Relaxed crystal structures

NaCoSe2 (P-3m1), relaxed in r2SCAN:
{"group": "P-3m1", "cell": {"a": 3.611, "c": 6.651}, "sites": [["Na", "1a", 0, 0, 0], ["Co", "1b", 0, 0, 0.5], ["Se", "2d", "1/3", "2/3", 0.3159]]}

TlLuSe2 (R-3m), relaxed in r2SCAN:
{"group": "R-3m", "cell": {"a": 4.083, "c": 23.28}, "sites": [["Tl", "3a", 0, 0, 0], ["Lu", "3b", 0, 0, 0.5], ["Se", "6c", 0, 0, 0.2333]]}

TlAcSe2 (R-3m), relaxed in r2SCAN:
{"group": "R-3m", "cell": {"a": 4.568, "c": 22.977}, "sites": [["Tl", "3a", 0, 0, 0], ["Ac", "3b", 0, 0, 0.5], ["Se", "6c", 0, 0, 0.2397]]}

AcInSe2 (R-3m), relaxed in r2SCAN:
{"group": "R-3m", "cell": {"a": 4.551, "c": 22.917}, "sites": [["In", "3a", 0, 0, 0], ["Ac", "3b", 0, 0, 0.5], ["Se", "6c", 0, 0, 0.2405]]}

TlAcSe2 (I41/amd), relaxed in r2SCAN:
{"group": "I4_1/amd", "origin": 1, "cell": {"a": 6.367, "c": 13.294}, "sites": [["Ac", "4a", 0, 0, 0], ["Tl", "4b", 0, 0, 0.5], ["Se", "8e", 0, 0, 0.2326]]}

TlAcSe2 (P63/mmc), relaxed in r2SCAN:
{"group": "P6_3/mmc", "cell": {"a": 4.548, "c": 15.508}, "sites": [["Ac", "2a", 0, 0, 0], ["Tl", "2d", "1/3", "2/3", 0.75], ["Se", "4f", "1/3", "2/3", 0.1089]]}

AcAuSe2 (R-3m), relaxed in r2SCAN:
{"group": "R-3m", "cell": {"a": 4.606, "c": 17.504}, "sites": [["Au", "3a", 0, 0, 0], ["Ac", "3b", 0, 0, 0.5], ["Se", "6c", 0, 0, 0.2583]]}
